Relaxed structures: Pb on BP(110)

The contact is strained to fit the semiconductor's face, in one or more orientations, and the learned potential PET-MAD chose the terminations. DFT then relaxed each cell, with the semiconductor's middle held.

A periodic cell with two interfaces (B64P66Pb33), relaxed in r2SCAN:
163
Lattice="-6.4092 4.532 0 -3.2046 -9.064 0 1.1499 -3.7877 36.3182" pbc="T T T"
B -4.807 -6.798 0.801
P -6.409 -5.665 0.801
P -3.205 -5.665 0.801
B -8.012 -2.266 0.801
B -4.807 -2.266 0.801
B -1.602 -2.266 0.801
P -6.409 -1.133 0.801
P -3.205 -1.133 0.801
B -4.807 2.266 0.801
P -6.409 3.399 0.801
B -3.205 -9.064 2.403
P -4.807 -7.931 2.403
B -6.409 -4.532 2.403
B -3.205 -4.532 2.403
P -8.011 -3.399 2.403
P -4.807 -3.399 2.403
P -1.602 -3.399 2.403
B -6.409 0 2.403
B -3.205 0 2.403
P -4.807 1.133 2.403
B -4.807 -6.798 4.006
P -6.409 -5.665 4.006
P -3.205 -5.665 4.006
B -8.011 -2.266 4.006
B -4.807 -2.266 4.006
B -1.602 -2.266 4.006
P -6.409 -1.133 4.006
P -3.205 -1.133 4.006
B -4.807 2.266 4.006
P -6.409 3.399 4.006
B -3.201 -9.066 5.605
P -4.806 -7.932 5.614
B -6.413 -4.536 5.613
B -3.208 -4.532 5.606
P -8.012 -3.397 5.615
P -4.812 -3.401 5.611
P -1.602 -3.402 5.613
B -6.409 0.003 5.611
B -3.202 -0.002 5.612
P -4.803 1.13 5.619
B -4.81 -6.799 7.222
P -6.412 -5.665 7.231
P -3.209 -5.656 7.218
B -8.011 -2.252 7.214
B -4.814 -2.254 7.203
B -1.596 -2.269 7.214
P -6.409 -1.123 7.223
P -3.203 -1.143 7.216
P 0.009 -1.144 7.205
B -4.801 2.254 7.233
B -3.187 -9.067 8.78
P -4.804 -7.977 8.818
B -6.411 -4.5 8.817
B -3.224 -4.482 8.794
P -8.026 -3.381 8.829
P -4.821 -3.365 8.817
P -1.593 -3.391 8.839
B -3.2 -0.041 8.834
B -6.413 -0.02 8.851
P -4.794 1.111 8.872
B -4.801 -6.782 10.317
B -1.681 -6.73 10.378
P -6.366 -5.652 10.441
P -3.265 -5.613 10.398
B -4.821 -2.254 10.426
B -1.551 -2.218 10.397
P 0.037 -1.106 10.415
B -4.776 2.326 10.402
P -6.45 -1.178 10.498
P -3.197 -1.19 10.481
Pb -2.924 -8.049 12.139
Pb -4.795 -3.998 12.211
Pb -0.561 -3.619 12.203
Pb -3.29 0.913 12.248
Pb -2.354 -4.694 14.803
Pb -5.505 -6.141 14.899
Pb -3.835 -1.659 14.857
Pb -3.955 -9.246 14.96
Pb -7.075 -3.11 14.955
Pb -5.464 1.365 15.054
Pb -3.115 -6.921 17.281
Pb -4.717 -3.897 17.319
Pb -7.892 -5.38 17.443
Pb -1.523 -2.546 17.392
Pb -6.323 -0.927 17.424
Pb -3.097 0.554 17.372
Pb -3.972 -9.197 19.718
Pb -5.592 -6.266 20.043
Pb -3.862 -1.688 19.966
Pb -5.441 1.38 19.988
Pb -2.295 -4.696 20.127
Pb -7.201 -3.267 20.1
Pb -1.385 -2.189 22.282
Pb -6.362 -8.475 22.443
Pb -4.82 -3.927 22.399
Pb -6.174 -0.882 22.384
Pb -3.212 -6.991 22.477
Pb -7.975 -5.329 22.666
Pb -2.095 -4.51 24.565
Pb -1.233 -7.592 25.492
Pb -5.845 -7.418 25.566
Pb 0.506 -2.902 25.61
Pb -4.508 -2.835 25.601
P -3.648 -6.174 27.299
P -5.281 -9.487 27.391
P -1.947 -4.842 27.442
B -3.623 -10.539 27.469
P -2.024 -9.439 27.48
B -6.835 -6.017 27.518
B -0.462 -6.05 27.548
P -5.317 -4.804 27.498
B -3.708 -1.468 27.521
P -5.305 -0.372 27.49
B -5.277 -8.373 29.076
B -2.026 -8.344 29.122
P -6.848 -7.194 29.075
B -5.253 -3.765 29.142
B -2.062 -3.749 29.083
P -6.866 -2.652 29.112
P -3.671 -2.627 29.088
P -0.45 -2.618 29.067
B -5.274 0.768 29.101
P -3.659 -7.277 29.18
B -3.661 -10.585 30.705
P -5.265 -9.464 30.708
P -2.048 -9.47 30.716
B -6.853 -6.066 30.702
B -3.658 -6.049 30.71
B -0.452 -6.04 30.711
P -5.261 -4.922 30.714
P -2.054 -4.908 30.688
B -3.664 -1.516 30.71
P -5.261 -0.372 30.703
B -5.259 -8.32 32.312
B -2.055 -8.32 32.312
P -6.862 -7.187 32.312
P -3.657 -7.187 32.312
P -0.452 -7.187 32.312
B -5.259 -3.788 32.312
B -2.055 -3.788 32.312
P -3.657 -2.655 32.312
P -0.452 -2.655 32.312
B -5.259 0.744 32.312
B -3.657 -10.586 33.915
P -5.259 -9.453 33.915
P -2.055 -9.453 33.915
B -6.862 -6.054 33.915
B -3.657 -6.054 33.915
B -0.452 -6.054 33.915
P -5.259 -4.921 33.915
P -2.055 -4.921 33.915
B -3.657 -1.522 33.915
P -5.259 -0.389 33.915
B -5.259 -8.32 35.517
B -2.055 -8.32 35.517
P -6.862 -7.187 35.517
P -3.657 -7.187 35.517
P -0.452 -7.187 35.517
B -5.259 -3.788 35.517
B -2.055 -3.788 35.517
P -3.657 -2.655 35.517
P -0.452 -2.655 35.517
B -5.259 0.744 35.517

A periodic cell with two interfaces (B52P52Pb23), relaxed in r2SCAN:
127
Lattice="-6.4092 0 0 -3.2046 -9.064 0 -3.4 -2.8455 34.7686" pbc="T T T"
B -8.012 -6.798 0.801
B -4.807 -6.798 0.801
P -6.409 -5.665 0.801
P -3.205 -5.665 0.801
B -4.807 -2.266 0.801
B -1.602 -2.266 0.801
P -6.409 -1.133 0.801
P -3.205 -1.133 0.801
B -9.614 -9.064 2.403
B -6.409 -9.064 2.403
P -8.012 -7.931 2.403
P -4.807 -7.931 2.403
B -6.409 -4.532 2.403
B -3.205 -4.532 2.403
P -4.807 -3.399 2.403
P -1.602 -3.399 2.403
B -8.012 -6.798 4.006
B -4.807 -6.798 4.006
P -6.409 -5.665 4.006
P -3.205 -5.665 4.006
B -4.807 -2.266 4.006
B -1.602 -2.266 4.006
P -6.409 -1.133 4.006
P -3.205 -1.133 4.006
B -9.614 -9.061 5.615
B -6.41 -9.061 5.615
P -8.012 -7.926 5.61
P -4.808 -7.928 5.612
B -6.407 -4.53 5.615
B -3.205 -4.531 5.615
P -4.807 -3.396 5.608
P -1.602 -3.395 5.614
B -8.011 -6.789 7.204
B -4.807 -6.801 7.212
P -6.41 -5.663 7.23
P -3.208 -5.664 7.231
B -4.807 -2.261 7.201
B -1.604 -2.259 7.214
P -6.409 -1.129 7.232
P -3.207 -1.128 7.232
B -9.598 -9.028 8.8
B -6.414 -9.041 8.811
P -8.007 -7.907 8.832
P -4.805 -7.939 8.846
B -6.417 -4.506 8.802
B -3.212 -4.508 8.803
P -8.022 -3.389 8.844
P -4.816 -3.396 8.818
Pb -4.857 -5.854 10.641
Pb -4.894 -1.327 10.612
Pb -8.065 -5.837 10.671
Pb -1.709 -1.339 10.726
Pb -7.706 -3.18 13.846
Pb -4.558 -8.251 13.85
Pb -4.56 -1.697 13.851
Pb -4.489 -4.931 13.959
Pb -7.582 -6.594 14.055
Pb -9.967 -10.386 16.479
Pb -6.632 -8.633 16.508
Pb -9.868 -6.851 16.496
Pb -3.318 -3.232 16.665
Pb -6.675 -4.892 16.851
Pb -8.826 -8.744 19.222
Pb -5.771 -6.973 19.225
Pb -8.979 -5.32 19.23
Pb -5.362 -3.084 19.289
Pb -5.58 -10.277 19.374
Pb -8.015 -8.735 22.511
Pb -4.816 -8.743 22.472
Pb -8.224 -4.172 22.466
Pb -5.028 -4.179 22.522
P -11.384 -10.784 24.324
P -8.178 -10.781 24.339
P -5.019 -6.257 24.325
P -8.222 -6.237 24.317
B -9.822 -7.356 24.36
B -6.627 -7.357 24.357
B -6.575 -2.832 24.359
B -3.379 -2.832 24.36
P -9.805 -8.516 25.929
P -6.602 -8.515 25.931
P -6.598 -3.986 25.932
P -3.397 -3.987 25.932
B -11.406 -9.65 25.952
B -8.2 -9.646 25.959
B -8.206 -5.114 25.953
B -5.001 -5.121 25.954
B -9.805 -7.38 27.545
B -6.6 -7.38 27.546
B -6.603 -2.848 27.546
B -3.399 -2.848 27.545
P -11.411 -10.777 27.552
P -8.206 -10.778 27.555
P -8.203 -6.246 27.55
P -4.999 -6.247 27.553
B -11.41 -9.647 29.159
B -8.205 -9.647 29.16
P -9.808 -8.512 29.154
P -6.603 -8.512 29.155
B -8.206 -5.115 29.157
B -5.001 -5.115 29.159
P -9.808 -3.98 29.154
P -6.604 -3.98 29.154
P -11.411 -10.777 30.763
P -8.207 -10.777 30.763
B -9.809 -7.378 30.763
B -6.605 -7.378 30.763
P -8.207 -6.245 30.763
P -5.002 -6.245 30.763
B -6.605 -2.846 30.763
B -3.4 -2.846 30.763
B -11.411 -9.644 32.365
B -8.207 -9.644 32.365
P -9.809 -8.511 32.365
P -6.605 -8.511 32.365
B -8.207 -5.112 32.365
B -5.002 -5.112 32.365
P -9.809 -3.979 32.365
P -6.605 -3.979 32.365
P -11.411 -10.777 33.967
P -8.207 -10.777 33.967
B -9.809 -7.378 33.967
B -6.605 -7.378 33.967
P -8.207 -6.245 33.967
P -5.002 -6.245 33.967
B -6.605 -2.846 33.967
B -3.4 -2.846 33.967

A periodic cell with two interfaces (B48P48Pb26), relaxed in r2SCAN:
122
Lattice="6.4092 0 0 0 9.064 0 -4.0964 -3.4532 34.3689" pbc="T T T"
B 1.602 2.266 0.801
B 4.807 2.266 0.801
P 0 3.399 0.801
P 3.205 3.399 0.801
B 1.602 6.798 0.801
B 4.807 6.798 0.801
P 0 7.931 0.801
P 3.205 7.931 0.801
B 0 0 2.403
B 3.205 0 2.403
P 1.602 1.133 2.403
P 4.807 1.133 2.403
B 0 4.532 2.403
B 3.205 4.532 2.403
P 1.602 5.665 2.403
P 4.807 5.665 2.403
B 1.602 2.266 4.006
B 4.807 2.266 4.006
P 0 3.399 4.006
P 3.205 3.399 4.006
B 1.602 6.798 4.006
B 4.807 6.798 4.006
P 0 7.931 4.006
P 3.205 7.931 4.006
B -0.008 0.001 5.617
B 3.206 0.001 5.615
P 1.598 1.131 5.608
P 4.804 1.14 5.614
B -0.003 4.537 5.613
B 3.198 4.535 5.614
P 1.598 5.672 5.611
P 4.801 5.666 5.612
B 1.594 2.266 7.199
B 4.8 2.28 7.212
P -0.002 3.405 7.227
P 3.193 3.402 7.229
B 1.596 6.815 7.204
B 4.8 6.785 7.217
P -0.015 7.931 7.235
P 3.202 7.933 7.234
B -0.03 0.024 8.811
B 3.189 0.037 8.795
P 1.579 1.122 8.813
P 4.785 1.159 8.842
B 0.023 4.561 8.802
B 3.182 4.559 8.804
P 1.603 5.702 8.828
P 4.805 5.643 8.86
Pb 1.528 3.207 10.563
Pb 1.598 7.745 10.717
Pb 4.8 7.744 10.651
Pb 4.732 3.175 10.766
Pb 3.533 0.651 13.48
Pb -0.414 6.37 13.46
Pb 1.492 3.369 13.777
Pb 2.783 6.678 14.537
Pb 0.188 0.444 14.586
Pb -1.752 3.506 14.807
Pb -0.572 6.52 16.658
Pb 3.835 0.686 16.806
Pb 1.681 3.625 17.033
Pb 0.641 0.395 17.812
Pb 2.537 6.689 17.784
Pb -1.533 3.754 18.13
Pb -1.028 6.941 19.878
Pb 1.489 2.893 20.047
Pb -2.072 0.999 20.325
Pb 2.062 5.867 21.032
Pb -1.503 4.173 21.346
Pb 1.192 0.016 21.359
Pb -2.391 -1.362 22.967
Pb 2.711 1.96 23.641
Pb -0.463 1.866 23.652
Pb 0.692 6.191 23.843
P 2.334 -0.046 25.542
P -0.867 4.482 25.511
P 2.246 4.491 25.507
B 0.738 -1.159 25.6
B -2.474 -1.111 25.559
P -0.851 -0.064 25.572
B -2.513 3.456 25.589
B 0.684 3.355 25.675
P -2.487 -2.328 27.089
P -2.493 2.224 27.123
B -0.882 5.624 27.145
P 0.725 -2.307 27.164
B -0.893 1.078 27.171
B 2.319 1.077 27.165
P 0.71 2.178 27.172
B 2.311 5.614 27.156
B -2.492 -1.199 28.742
P -0.89 4.484 28.747
B 0.713 -1.181 28.768
P -0.899 -0.057 28.763
P 2.323 -0.055 28.76
B -2.491 3.349 28.751
B 0.713 3.349 28.764
P 2.319 4.481 28.752
P -2.494 -2.32 30.363
P 0.71 -2.32 30.363
B -0.892 1.079 30.363
B 2.313 1.079 30.363
P -2.494 2.212 30.363
P 0.71 2.212 30.363
B -0.892 5.611 30.363
B 2.313 5.611 30.363
B -2.494 -1.187 31.965
B 0.71 -1.187 31.965
P -0.892 -0.054 31.965
P 2.313 -0.054 31.965
B -2.494 3.345 31.965
B 0.71 3.345 31.965
P -0.892 4.478 31.965
P 2.313 4.478 31.965
P -2.494 -2.32 33.568
P 0.71 -2.32 33.568
B -0.892 1.079 33.568
B 2.313 1.079 33.568
P -2.494 2.212 33.568
P 0.71 2.212 33.568
B -0.892 5.611 33.568
B 2.313 5.611 33.568
